Relaxed point defects in CdGaPS (R3m)

Each is one defect in a periodic cell, named by the atoms that it adds and removes. Nearby atoms may have rearranged, and its site needn't be the most stable one. Unless it was free, the lattice is the bulk crystal's, which may come from another functional.

One interstitial P atom (Cd12Ga12P13S12, charge +2, atomic moments summing to 0.5 μB), loosely relaxed in r2SCAN+rVV10:
49
Lattice="-7.8644 2.2703 -6.6466 -1.9661 -7.9459 -6.6466 -9.8305 1.1351 6.6466" pbc="T T T"
P -9.767 -5.715 -10.767
Ga -9.748 -3.474 -9.946
S -3.86 -6.867 -7.751
S -5.813 -3.545 -7.825
S -13.81 -3.36 -7.798
S -7.795 -0.008 -7.685
S -9.804 -3.493 -7.643
Cd -7.779 -4.735 -6.898
Cd -15.707 -4.585 -6.652
Cd -3.903 -4.636 -6.606
Cd -19.581 -4.535 -6.629
Cd -11.893 -4.461 -6.598
Cd -9.711 -1.221 -6.59
P -5.532 -1.267 -4.396
P -7.668 -4.657 -4.347
P -15.689 -4.645 -4.155
P -13.836 -1.126 -4.202
P -11.755 2.23 -4.193
P -3.8 -4.641 -4.118
P -11.779 -4.496 -4.109
P -10.062 -1.033 -4.075
P -17.678 -1.158 -3.96
P -6.834 -2.792 -3.577
Ga -15.721 -2.36 -3.488
Ga -5.863 1.037 -3.474
Ga -5.738 -5.795 -3.437
Ga -13.694 -5.698 -3.403
Ga -3.625 -2.387 -3.419
Ga -11.982 -2.26 -3.387
Ga -13.7 1.124 -3.442
Ga -9.811 1.241 -3.391
Ga -9.81 -5.56 -3.332
Ga -8.596 -1.838 -2.586
S -5.865 0.876 -1.181
S -9.753 -5.589 -1.054
S -3.849 -2.384 -1.114
S -11.866 -2.246 -1.094
S -13.636 1.13 -1.146
S -9.834 1.233 -1.094
S -8.178 -2.102 -0.472
Cd -15.604 -0.109 -0.279
Cd -5.956 -3.345 -0.093
Cd -3.825 -0.102 -0.042
Cd -11.72 -0.013 0.034
Cd -7.902 0.346 0.209
Cd -10.182 -3.514 0.255
P -11.616 -0.009 2.528
P -7.757 0.108 2.658
Ga -9.702 -1.119 3.291

One interstitial P atom (Cd12Ga12P13S12, charge -2, atomic moments summing to 0.5 μB), loosely relaxed in r2SCAN+rVV10:
49
Lattice="-7.8644 2.2703 -6.6466 -1.9661 -7.9459 -6.6466 -9.8305 1.1351 6.6466" pbc="T T T"
P -9.768 -5.723 -10.815
Ga -9.828 -3.484 -10.071
S -3.841 -6.664 -7.766
S -9.8 -3.401 -7.754
S -13.831 -3.53 -7.745
S -5.94 -3.363 -7.624
S -7.631 -0.134 -7.623
Cd -7.885 2.144 -6.698
Cd -15.738 -4.755 -6.562
Cd -7.888 -4.581 -6.602
Cd -11.79 -4.501 -6.636
Cd -3.939 -4.46 -6.563
Cd -9.672 -1.108 -6.616
Cd -14.069 -1.365 -6.455
P -17.789 -1.177 -4.205
P -11.797 2.178 -4.197
P -3.993 -4.693 -4.063
P -7.871 -4.584 -4.097
P -11.701 -4.423 -4.128
P -15.83 -4.311 -4.062
P -9.811 -1.133 -4.095
P -13.838 -1.155 -4.004
P -5.824 -1.248 -3.927
Ga -13.759 -5.301 -3.492
Ga -9.778 1.143 -3.473
Ga -5.953 -5.818 -3.434
Ga -9.82 -5.727 -3.439
Ga -7.864 -2.298 -3.366
Ga -11.781 -2.192 -3.39
Ga -13.779 1.134 -3.377
Ga -5.829 1.092 -3.389
Ga -15.857 -2.128 -3.276
Ga -4.031 -2.603 -3.025
P -2.059 -1.475 -2.88
S -9.607 1.225 -1.184
S -9.782 -5.836 -1.137
S -11.78 -2.286 -1.089
S -13.541 0.982 -1.106
S -5.765 1.105 -1.073
S -7.953 -2.321 -1.045
S -4.138 -2.566 -0.694
Cd -3.753 -0.122 -0.113
Cd -9.9 -3.613 -0.045
Cd -7.729 -0.032 0.013
Cd -11.261 -0.127 0.119
Cd -15.526 0.031 0.218
P -12.55 0.803 2.021
P -7.875 -0.03 2.506
Ga -10.062 -1.08 2.562

One interstitial Cd atom (Cd13Ga12P12S12, charge +2), relaxed in r2SCAN+rVV10:
49
Lattice="-7.8644 2.2703 -6.6466 -1.9661 -7.9459 -6.6466 -9.8305 1.1351 6.6466" pbc="T T T"
P -9.838 -5.681 -10.72
Ga -9.817 -3.409 -10.049
S -3.938 -6.674 -7.723
S -13.741 -3.388 -7.716
S -9.809 -3.444 -7.748
S -5.921 -3.414 -7.721
S -7.759 -0.076 -7.726
Cd -15.713 -4.513 -6.634
Cd -11.792 -4.534 -6.631
Cd -7.867 -4.547 -6.581
Cd -19.506 -4.46 -6.534
Cd -3.947 -4.389 -6.538
Cd -9.844 -1.315 -6.509
Cd -13.915 -1.213 -6.504
Cd -5.781 -1.215 -6.538
P -3.94 -4.581 -4.074
P -15.762 -4.513 -4.134
P -11.772 -4.52 -4.133
P -7.87 -4.544 -4.09
P -17.69 -1.177 -4.135
P -5.939 -1.123 -4.073
P -13.764 -1.135 -4.04
P -9.833 -1.133 -4.046
P -11.797 2.27 -4.041
Ga -13.768 -5.563 -3.515
Ga -4.023 -2.323 -3.466
Ga -9.833 -5.679 -3.422
Ga -5.922 -5.673 -3.373
Ga -15.723 -2.264 -3.383
Ga -11.796 -2.273 -3.39
Ga -7.878 -2.292 -3.373
Ga -13.765 1.136 -3.384
Ga -9.829 1.138 -3.385
Ga -5.893 1.148 -3.403
Cd -1.958 -1.122 -1.649
S -9.796 -5.656 -1.119
S -11.789 -2.307 -1.076
S -7.848 -2.256 -1.07
S -13.791 1.165 -1.071
S -9.799 1.153 -1.077
S -5.912 1.166 -1.102
S -4.032 -2.328 -1.038
Cd -11.791 0.004 -0.139
Cd -9.808 -3.405 0.012
Cd -7.853 0.006 0.018
Cd -4.084 0.083 0.145
P -11.807 -0.005 2.433
P -7.834 0.009 2.515
Ga -9.74 -1.195 3.13

One interstitial Ga atom (Cd12Ga13P12S12, charge +3), relaxed in r2SCAN+rVV10:
49
Lattice="-7.8644 2.2703 -6.6466 -1.9661 -7.9459 -6.6466 -9.8305 1.1351 6.6466" pbc="T T T"
P -9.836 -5.677 -10.683
Ga -9.808 -3.4 -10.041
S -3.935 -6.911 -7.769
S -7.956 0.05 -7.77
S -9.805 -3.427 -7.742
S -5.93 -3.421 -7.735
S -13.697 -3.349 -7.708
Cd -7.88 -4.553 -6.574
Cd -15.674 -4.48 -6.641
Cd -11.775 -4.542 -6.621
Cd -3.993 -4.487 -6.58
Cd -5.886 -1.211 -6.58
Cd -19.471 -4.432 -6.482
Cd -13.846 -1.18 -6.504
Cd -9.865 -1.344 -6.444
P -3.942 -4.611 -4.105
P -15.761 -4.5 -4.139
P -11.755 -4.508 -4.123
P -7.87 -4.544 -4.085
P -17.679 -1.18 -4.138
P -5.968 -1.103 -4.104
P -13.736 -1.118 -4.037
P -9.832 -1.132 -3.998
P -11.792 2.267 -3.993
Ga -13.761 -5.534 -3.569
Ga -4.062 -2.342 -3.56
Ga -9.828 -5.675 -3.402
Ga -5.928 -5.667 -3.362
Ga -15.702 -2.252 -3.401
Ga -11.793 -2.272 -3.353
Ga -7.873 -2.299 -3.362
Ga -13.762 1.141 -3.352
Ga -5.884 1.157 -3.393
Ga -9.822 1.137 -3.349
Ga -1.98 -1.139 -1.793
S -9.784 -5.648 -1.103
S -7.786 -2.24 -1.061
S -3.859 -2.228 -1.118
S -5.898 1.163 -1.095
S -11.808 -2.369 -1.036
S -9.833 1.132 -1.035
S -13.855 1.176 -1.036
Cd -11.853 -0.031 -0.188
Cd -9.752 -3.387 0.007
Cd -7.851 0.022 0.026
Cd -4.124 0.072 0.207
P -11.806 -0.003 2.5
P -7.816 0.02 2.523
Ga -9.71 -1.201 3.079

S in place of one Cd atom (Cd11Ga12P12S13, charge +2), loosely relaxed in r2SCAN+rVV10:
48
Lattice="-7.8644 2.2703 -6.6466 -1.9661 -7.9459 -6.6466 -9.8305 1.1351 6.6466" pbc="T T T"
S -9.856 -5.696 -12.864
P -9.951 -5.562 -10.75
Ga -9.888 -3.21 -10.01
S -7.861 -0.053 -7.832
S -5.816 -3.501 -7.746
S -13.772 -3.386 -7.715
S -9.81 -3.405 -7.739
S -3.541 -7.055 -7.216
Cd -15.743 -4.566 -6.665
Cd -11.804 -4.525 -6.655
Cd -9.834 -1.089 -6.671
Cd -7.838 -4.526 -6.624
P -9.86 -1.137 -4.157
P -5.961 -1.121 -4.188
P -15.722 -4.539 -4.128
P -11.778 -4.529 -4.132
P -7.892 -4.53 -4.114
P -3.998 -4.472 -4.084
P -17.685 -1.168 -4.145
P -13.781 -1.121 -4.145
P -11.88 2.321 -4.096
Ga -13.725 -5.712 -3.729
Ga -5.889 1.114 -3.483
Ga -9.835 -5.703 -3.424
Ga -5.94 -5.636 -3.365
Ga -15.711 -2.274 -3.405
Ga -11.836 -2.256 -3.431
Ga -7.898 -2.257 -3.412
Ga -3.996 -2.196 -3.424
Ga -13.825 1.122 -3.391
Ga -10.032 1.077 -3.39
S -5.854 1.179 -1.168
S -9.832 -5.72 -1.122
S -11.757 -2.31 -1.122
S -7.865 -2.25 -1.115
S -3.933 -2.212 -1.12
S -13.749 1.106 -1.093
S -9.788 1.149 -1.123
Cd -15.755 -0.047 -0.063
Cd -9.791 -3.462 -0.02
Cd -5.902 -3.371 -0.006
Cd -11.771 -0.038 -0.041
Cd -7.798 0.01 -0.025
Cd -13.672 -3.392 0.078
Cd -3.984 -0.017 0.065
P -11.806 -0.046 2.486
P -7.876 -0.003 2.476
Ga -9.825 -1.152 3.188

S in place of one Cd atom (Cd11Ga12P12S13, charge +1, atomic moments summing to 0.7 μB), loosely relaxed in r2SCAN+rVV10:
48
Lattice="-7.8644 2.2703 -6.6466 -1.9661 -7.9459 -6.6466 -9.8305 1.1351 6.6466" pbc="T T T"
S -9.872 -5.674 -12.738
P -9.992 -5.575 -10.623
Ga -9.863 -3.239 -9.991
S -7.848 0.013 -7.861
S -5.802 -3.488 -7.76
S -13.778 -3.393 -7.725
S -9.803 -3.366 -7.706
S -3.538 -7.062 -7.196
Cd -15.787 -4.545 -6.697
Cd -11.801 -4.514 -6.659
Cd -7.822 -4.522 -6.653
Cd -5.96 -1.161 -6.724
Cd -9.785 -1.033 -6.672
P -17.694 -1.17 -4.174
P -9.864 -1.121 -4.151
P -5.96 -1.118 -4.193
P -15.734 -4.538 -4.146
P -11.778 -4.531 -4.138
P -7.87 -4.522 -4.15
P -3.978 -4.481 -4.078
P -13.781 -1.122 -4.147
P -11.879 2.302 -4.079
Ga -13.732 -5.714 -3.749
Ga -9.802 -5.698 -3.455
Ga -5.902 1.121 -3.471
Ga -5.929 -5.642 -3.383
Ga -15.717 -2.268 -3.424
Ga -11.83 -2.254 -3.44
Ga -7.901 -2.256 -3.428
Ga -3.997 -2.205 -3.421
Ga -13.822 1.132 -3.398
Ga -10.002 1.096 -3.352
S -9.857 -5.736 -1.191
S -5.836 1.161 -1.155
S -11.764 -2.306 -1.125
S -7.874 -2.271 -1.127
S -3.94 -2.223 -1.113
S -13.765 1.106 -1.092
S -9.817 1.136 -1.069
Cd -9.808 -3.516 -0.055
Cd -5.905 -3.381 -0.007
Cd -11.805 -0.047 -0.023
Cd -7.801 -0.007 -0.038
Cd -13.669 -3.425 0.075
Cd -3.938 -0.02 0.076
P -11.809 -0.052 2.498
P -7.872 -0.003 2.456
Ga -9.806 -1.166 3.171

S in place of one Ga atom (Cd12Ga11P12S13, charge +3), loosely relaxed in r2SCAN+rVV10:
48
Lattice="-7.8644 2.2703 -6.6466 -1.9661 -7.9459 -6.6466 -9.8305 1.1351 6.6466" pbc="T T T"
P -9.773 -5.649 -10.787
Ga -9.844 -3.384 -10.072
S -3.908 -6.787 -7.75
S -9.824 -3.373 -7.761
S -7.828 -0.002 -7.752
S -13.756 -3.39 -7.691
S -5.936 -3.435 -7.722
Cd -11.745 -4.563 -6.703
Cd -7.921 -4.579 -6.68
Cd -15.668 -4.596 -6.63
Cd -3.979 -4.54 -6.61
Cd -5.921 -1.189 -6.609
Cd -13.715 -1.106 -6.612
Cd -9.813 -1.123 -6.646
Cd -7.94 2.219 -6.629
P -11.75 -4.552 -4.135
P -7.92 -4.577 -4.097
P -15.707 -4.543 -4.135
P -3.986 -4.544 -4.112
P -13.792 -1.153 -4.106
P -5.926 -1.187 -4.111
P -17.681 -1.127 -4.137
P -9.822 -1.101 -4.137
P -11.759 2.255 -4.133
Ga -13.779 -5.751 -3.383
S -9.816 -5.676 -3.426
Ga -15.748 -2.288 -3.377
Ga -3.96 -2.291 -3.381
Ga -11.748 -2.176 -3.352
Ga -5.88 1.104 -3.423
Ga -9.773 1.163 -3.424
Ga -5.863 -5.761 -3.334
Ga -7.921 -2.2 -3.332
Ga -13.652 1.125 -3.347
S -9.823 -5.68 -1.339
S -11.824 -2.293 -1.079
S -3.908 -2.261 -1.084
S -13.795 1.113 -1.074
S -9.848 1.124 -1.113
S -5.859 1.115 -1.113
S -7.85 -2.269 -1.042
Cd -7.857 0.06 -0.054
Cd -9.844 -3.339 0.014
Cd -11.809 -0.013 0.003
Cd -3.903 0.001 0.005
P -11.834 -0.025 2.505
P -7.849 0.058 2.519
Ga -9.903 -1.121 3.264

S in place of one Ga atom (Cd12Ga11P12S13, charge +1), relaxed in r2SCAN+rVV10:
48
Lattice="-7.8644 2.2703 -6.6466 -1.9661 -7.9459 -6.6466 -9.8305 1.1351 6.6466" pbc="T T T"
Cd -9.809 -5.666 -13.118
P -9.811 -5.67 -10.645
Ga -9.838 -3.367 -10.053
S -13.828 -3.408 -7.768
S -3.863 -6.843 -7.714
S -5.861 -3.389 -7.732
S -9.846 -3.344 -7.746
S -7.852 0.07 -7.711
Cd -7.872 -4.55 -6.814
Cd -11.823 -4.531 -6.779
Cd -3.92 -4.567 -6.643
Cd -13.779 -1.148 -6.646
Cd -9.82 -1.084 -6.644
Cd -5.912 -1.122 -6.641
Cd -15.74 -4.563 -6.535
P -7.926 -4.58 -4.287
P -11.733 -4.573 -4.248
P -15.649 -4.562 -4.052
P -3.98 -4.545 -4.135
P -5.925 -1.179 -4.132
P -13.777 -1.144 -4.132
P -9.828 -1.106 -4.141
P -11.765 2.251 -4.14
P -17.674 -1.066 -4.05
S -9.808 -5.662 -3.615
Ga -13.711 -5.74 -3.354
Ga -5.922 -5.726 -3.415
Ga -15.732 -2.274 -3.391
Ga -7.919 -2.272 -3.411
Ga -3.956 -2.287 -3.406
Ga -11.75 -2.231 -3.388
Ga -9.808 1.142 -3.369
Ga -5.86 1.103 -3.407
Ga -13.704 1.155 -3.388
S -11.777 -2.297 -1.098
S -7.894 -2.324 -1.118
S -3.949 -2.287 -1.1
S -9.882 1.104 -1.073
S -5.849 1.083 -1.101
S -13.77 1.151 -1.097
S -9.829 -5.678 -0.759
Cd -7.868 -0.024 -0.128
Cd -11.854 -0.042 0.017
Cd -3.878 -0.028 0.002
Cd -9.842 -3.411 0.115
P -7.861 0.07 2.402
P -11.819 -0.021 2.523
Ga -9.854 -1.07 3.297

P in place of one Cd atom (Cd11Ga12P13S12, charge +3), loosely relaxed in r2SCAN+rVV10:
48
Lattice="-7.8644 2.2703 -6.6466 -1.9661 -7.9459 -6.6466 -9.8305 1.1351 6.6466" pbc="T T T"
P -9.815 -5.665 -11.087
Ga -9.852 -3.322 -10.147
S -9.81 -3.436 -7.828
S -13.828 -3.402 -7.711
S -5.937 -3.428 -7.689
S -3.641 -6.969 -7.526
S -7.855 0.334 -7.527
Cd -11.81 -4.528 -6.688
Cd -7.925 -4.576 -6.565
Cd -3.933 -4.467 -6.592
Cd -9.901 -1.211 -6.636
Cd -5.836 -1.172 -6.591
Cd -13.748 -1.126 -6.618
Cd -15.679 -4.609 -6.527
P -11.792 -4.514 -4.143
P -3.987 -4.534 -4.107
P -9.827 -1.176 -4.146
P -5.922 -1.182 -4.105
P -13.757 -1.132 -4.107
P -11.833 2.291 -4.145
P -7.9 -4.561 -4.041
P -15.678 -4.538 -4.021
P -17.663 -1.099 -4.017
Ga -13.684 -5.715 -3.513
Ga -9.882 -5.703 -3.508
Ga -9.897 1.098 -3.547
Ga -5.838 1.079 -3.499
Ga -5.925 -5.691 -3.373
Ga -15.688 -2.253 -3.355
Ga -11.8 -2.25 -3.403
Ga -7.889 -2.286 -3.37
Ga -3.942 -2.275 -3.409
Ga -13.75 1.121 -3.4
S -9.751 1.18 -1.23
S -5.913 1.169 -1.18
S -11.793 -2.286 -1.088
S -7.895 -2.327 -1.062
S -3.905 -2.256 -1.105
S -13.774 1.144 -1.086
S -10.091 -5.825 -0.854
Cd -11.724 0.04 -0.078
Cd -7.858 -0.014 -0.039
Cd -4.031 -0.024 0.011
Cd -9.865 -3.326 0.123
P -11.812 -0.012 2.482
P -7.841 -0.007 2.505
Ga -9.823 -1.053 3.135
P -9.821 1.142 6.555

P in place of one Cd atom (Cd11Ga12P13S12, charge +1), loosely relaxed in r2SCAN+rVV10:
48
Lattice="-7.8644 2.2703 -6.6466 -1.9661 -7.9459 -6.6466 -9.8305 1.1351 6.6466" pbc="T T T"
P -9.844 -5.683 -10.658
Ga -9.844 -3.441 -9.992
S -3.716 -6.934 -7.787
S -7.86 0.248 -7.786
S -13.844 -3.404 -7.727
S -5.885 -3.398 -7.711
S -9.783 -3.282 -7.677
Cd -11.794 -4.472 -6.706
Cd -15.772 -4.573 -6.585
Cd -7.881 -4.553 -6.627
Cd -3.936 -4.575 -6.59
Cd -13.755 -1.128 -6.624
Cd -5.925 -1.122 -6.589
Cd -9.826 -1.026 -6.547
P -11.808 -4.511 -4.192
P -3.944 -4.569 -4.084
P -15.751 -4.546 -4.072
P -7.876 -4.544 -4.115
P -17.711 -1.153 -4.071
P -13.763 -1.136 -4.117
P -9.834 -1.102 -4.054
P -5.93 -1.129 -4.083
P -11.77 2.253 -4.054
Ga -13.741 -5.695 -3.557
Ga -9.857 -5.686 -3.581
Ga -5.923 -5.686 -3.398
Ga -15.714 -2.261 -3.394
Ga -11.797 -2.264 -3.418
Ga -7.888 -2.281 -3.398
Ga -3.962 -2.287 -3.422
Ga -13.758 1.132 -3.421
Ga -5.937 1.143 -3.346
Ga -9.794 1.157 -3.296
S -9.978 -5.765 -1.189
S -11.817 -2.321 -1.098
S -7.906 -2.341 -1.081
S -3.921 -2.266 -1.1
S -13.815 1.141 -1.101
S -9.834 1.133 -0.992
S -5.768 1.111 -1.03
Cd -7.806 -0.032 -0.059
Cd -11.846 -0.031 -0.033
Cd -9.88 -3.433 0.062
Cd -3.836 -0.054 0.099
P -11.836 -0.025 2.476
P -7.845 -0.018 2.457
Ga -9.833 -1.107 3.091
P -9.781 1.163 6.322

P in place of one Cd atom (Cd11Ga12P13S12, charge +2, atomic moments summing to 0.6 μB), loosely relaxed in r2SCAN+rVV10:
48
Lattice="-7.8644 2.2703 -6.6466 -1.9661 -7.9459 -6.6466 -9.8305 1.1351 6.6466" pbc="T T T"
P -9.815 -5.667 -10.687
Ga -9.84 -3.361 -10.036
S -3.682 -6.949 -7.721
S -13.846 -3.405 -7.722
S -5.911 -3.412 -7.7
S -9.794 -3.34 -7.724
S -7.858 0.284 -7.72
Cd -11.808 -4.488 -6.697
Cd -15.74 -4.593 -6.561
Cd -7.9 -4.563 -6.587
Cd -3.932 -4.53 -6.596
Cd -13.753 -1.129 -6.623
Cd -9.853 -1.089 -6.588
Cd -5.889 -1.141 -6.595
P -11.795 -4.514 -4.177
P -7.893 -4.556 -4.071
P -3.959 -4.557 -4.097
P -15.712 -4.544 -4.052
P -5.925 -1.151 -4.096
P -17.687 -1.122 -4.051
P -13.762 -1.136 -4.113
P -9.828 -1.132 -4.098
P -11.796 2.271 -4.097
Ga -13.708 -5.705 -3.547
Ga -9.875 -5.699 -3.528
Ga -5.924 -5.686 -3.388
Ga -15.705 -2.259 -3.376
Ga -11.798 -2.26 -3.42
Ga -7.888 -2.285 -3.386
Ga -3.951 -2.282 -3.426
Ga -13.757 1.127 -3.42
Ga -9.847 1.129 -3.401
Ga -5.865 1.103 -3.389
S -10.056 -5.807 -1.055
S -11.808 -2.305 -1.101
S -7.906 -2.342 -1.074
S -3.918 -2.263 -1.11
S -13.799 1.142 -1.102
S -5.824 1.132 -1.077
S -9.79 1.16 -1.095
Cd -11.791 0.003 -0.063
Cd -7.827 -0.034 -0.049
Cd -9.881 -3.391 0.086
Cd -3.904 -0.045 0.059
P -11.826 -0.019 2.464
P -7.842 -0.009 2.471
Ga -9.827 -1.076 3.101
P -9.821 1.14 6.384

Cd in place of one S atom (Cd13Ga12P12S11, charge +4), relaxed in r2SCAN+rVV10:
48
Lattice="-7.8644 2.2703 -6.6466 -1.9661 -7.9459 -6.6466 -9.8305 1.1351 6.6466" pbc="T T T"
P -9.824 -5.679 -10.585
Ga -9.872 -3.38 -10.017
S -13.835 -3.324 -7.779
S -7.812 0.044 -7.766
S -3.802 -6.749 -7.745
S -5.866 -3.412 -7.74
S -9.789 -3.342 -7.712
Cd -7.841 -4.516 -6.662
Cd -11.814 -4.412 -6.71
Cd -3.943 -4.519 -6.562
Cd -13.678 -1.078 -6.618
Cd -9.889 -1.141 -6.553
Cd -5.901 -1.264 -6.518
Cd -15.282 -4.687 -6.37
Cd -8.286 2.094 -6.313
P -11.859 -4.49 -4.163
P -11.748 2.276 -4.156
P -7.836 -4.522 -4.13
P -3.951 -4.538 -4.08
P -17.702 -1.201 -4.085
P -13.753 -1.164 -4.131
P -9.817 -1.102 -4.072
Ga -9.85 -5.578 -4.03
P -15.729 -4.549 -3.992
P -5.909 -1.146 -4.049
Ga -13.666 1.099 -3.571
Ga -13.742 -5.711 -3.392
Ga -5.893 -5.707 -3.443
Ga -15.699 -2.255 -3.393
Ga -7.887 -2.257 -3.411
Ga -3.96 -2.294 -3.364
Ga -11.763 -2.233 -3.422
Ga -5.886 1.101 -3.361
Ga -9.85 1.138 -3.324
Cd -15.736 2.717 -1.755
S -7.869 -2.394 -1.089
S -11.823 -2.295 -1.113
S -3.873 -2.215 -1.072
S -5.854 1.15 -1.054
S -13.812 1.186 -1.143
S -9.92 1.199 -1.024
Cd -7.887 -0.027 -0.295
Cd -11.8 -0.066 0.042
Cd -3.855 0.064 -0.018
Cd -9.876 -3.154 0.13
P -7.88 -0.028 2.378
P -11.862 -0.002 2.529
Ga -9.934 -1.187 3.114

Cd in place of one S atom (Cd13Ga12P12S11, charge -2), loosely relaxed in r2SCAN+rVV10:
48
Lattice="-7.8644 2.2703 -6.6466 -1.9661 -7.9459 -6.6466 -9.8305 1.1351 6.6466" pbc="T T T"
P -9.792 -5.657 -10.562
Ga -9.83 -3.365 -9.932
S -14.159 -3.489 -7.834
S -5.832 -3.365 -7.756
S -3.652 -6.927 -7.608
S -9.963 -3.308 -7.628
S -7.826 0.293 -7.617
Cd -7.885 -4.548 -6.935
Cd -3.904 -4.603 -6.656
Cd -12.102 -4.43 -6.732
Cd -5.941 -1.079 -6.656
Cd -9.762 -0.973 -6.648
Cd -16.174 -4.945 -6.32
Cd -18.995 -4.153 -6.318
P -7.791 -4.497 -4.454
P -11.827 -4.52 -4.249
P -13.763 -1.136 -4.228
P -3.924 -4.547 -4.116
P -9.827 -1.107 -4.137
P -5.899 -1.13 -4.114
P -11.769 2.259 -4.136
P -15.643 -4.593 -3.892
P -17.694 -1.046 -3.916
Ga -9.767 -5.638 -3.766
Ga -5.952 -5.654 -3.5
Ga -11.8 -2.269 -3.472
Ga -7.876 -2.328 -3.499
Ga -13.763 1.131 -3.48
Ga -15.697 -2.254 -3.423
Ga -3.932 -2.273 -3.417
Ga -9.82 1.14 -3.365
Ga -13.659 -5.674 -3.265
Ga -5.862 1.109 -3.278
Cd -9.325 -5.45 -1.39
S -8.133 -2.54 -1.183
S -11.879 -2.148 -1.16
S -13.691 0.983 -1.166
S -4.006 -2.313 -1.098
S -9.78 1.176 -1.051
S -5.874 0.976 -0.976
Cd -6.041 -3.477 -0.091
Cd -7.927 -0.288 -0.09
Cd -3.753 -0.028 0.001
Cd -11.724 0.034 0.084
Cd -10.341 -3.607 0.273
P -7.864 -0.038 2.393
P -11.773 0.011 2.595
Ga -9.776 -1.058 3.372

Cd in place of one S atom (Cd13Ga12P12S11, charge -4), loosely relaxed in r2SCAN+rVV10:
48
Lattice="-7.8644 2.2703 -6.6466 -1.9661 -7.9459 -6.6466 -9.8305 1.1351 6.6466" pbc="T T T"
P -9.922 -5.712 -10.575
Ga -9.821 -3.405 -10.005
Cd -17.357 -4.512 -7.875
S -13.487 -3.398 -7.93
S -3.937 -6.857 -7.655
S -9.805 -3.446 -7.686
S -5.762 -3.135 -7.656
S -8.083 0.098 -7.741
Cd -7.687 -4.483 -6.785
Cd -11.783 -4.694 -6.652
Cd -9.983 -1.135 -6.697
Cd -19.529 -4.282 -6.41
Cd -15.472 -3.712 -6.194
P -7.826 -4.519 -4.309
P -11.829 -4.584 -4.17
P -3.895 -4.544 -4.202
P -9.877 -1.145 -4.189
P -5.901 -1.097 -4.168
P -11.829 2.252 -4.163
P -17.706 -1.166 -4.109
P -13.748 -1.152 -4.117
P -15.701 -4.573 -3.836
Ga -5.889 -5.657 -3.544
Ga -7.863 -2.275 -3.546
Ga -3.951 -2.28 -3.466
Ga -9.784 -5.643 -3.42
Ga -11.792 -2.322 -3.397
Ga -13.812 1.131 -3.44
Ga -9.914 1.089 -3.352
Ga -13.735 -5.737 -3.336
Ga -15.731 -2.233 -3.309
Ga -5.927 1.131 -3.349
S -8.056 -2.411 -1.283
S -11.539 -2.523 -1.113
S -4.117 -2.306 -1.142
S -9.943 0.986 -1.051
S -13.685 1.348 -1.138
S -5.958 1.102 -1.029
Cd -13.656 -3.365 -0.081
Cd -11.987 -0.239 -0.074
Cd -7.941 -0.242 -0.1
Cd -9.793 -4.269 -0.022
Cd -6.153 -3.471 -0.025
Cd -3.952 -0.064 -0.015
Cd -15.766 0.44 -0.019
P -7.917 -0.075 2.37
P -11.818 -0.032 2.491
Ga -9.855 -1.187 3.22

Cd in place of one S atom (Cd13Ga12P12S11, charge +1, atomic moments summing to 0.5 μB), loosely relaxed in r2SCAN+rVV10:
48
Lattice="-7.8644 2.2703 -6.6466 -1.9661 -7.9459 -6.6466 -9.8305 1.1351 6.6466" pbc="T T T"
P -9.814 -5.667 -10.634
Ga -9.876 -3.397 -9.956
S -14.004 -3.398 -7.795
S -3.739 -6.846 -7.688
S -5.87 -3.387 -7.711
S -9.915 -3.332 -7.66
S -7.797 0.204 -7.687
Cd -7.898 -4.565 -6.823
Cd -11.967 -4.497 -6.752
Cd -3.942 -4.57 -6.606
Cd -13.769 -1.138 -6.628
Cd -5.936 -1.123 -6.607
Cd -9.76 -1.012 -6.641
Cd -19.388 -4.364 -6.456
Cd -15.634 -4.739 -6.362
P -7.843 -4.534 -4.313
P -11.853 -4.526 -4.231
P -3.949 -4.551 -4.095
P -13.763 -1.141 -4.124
P -9.833 -1.12 -4.134
P -5.913 -1.15 -4.096
P -11.782 2.254 -4.134
Ga -9.839 -5.696 -3.862
P -15.726 -4.57 -3.923
P -17.716 -1.121 -3.916
Ga -5.941 -5.688 -3.49
Ga -11.78 -2.28 -3.458
Ga -7.893 -2.309 -3.492
Ga -13.759 1.145 -3.462
Ga -13.712 -5.705 -3.355
Ga -15.701 -2.258 -3.366
Ga -3.946 -2.281 -3.399
Ga -9.836 1.129 -3.385
Ga -5.913 1.086 -3.314
Cd -9.509 -5.49 -1.35
S -7.984 -2.5 -1.151
S -11.806 -2.309 -1.12
S -3.944 -2.28 -1.088
S -13.804 1.142 -1.124
S -9.853 1.122 -1.072
S -5.883 1.02 -1.017
Cd -7.918 -0.184 -0.115
Cd -11.842 -0.027 0.012
Cd -3.798 -0.005 0.006
Cd -9.964 -3.252 0.292
P -7.88 -0.072 2.406
P -11.812 -0.011 2.538
Ga -9.831 -1.081 3.294
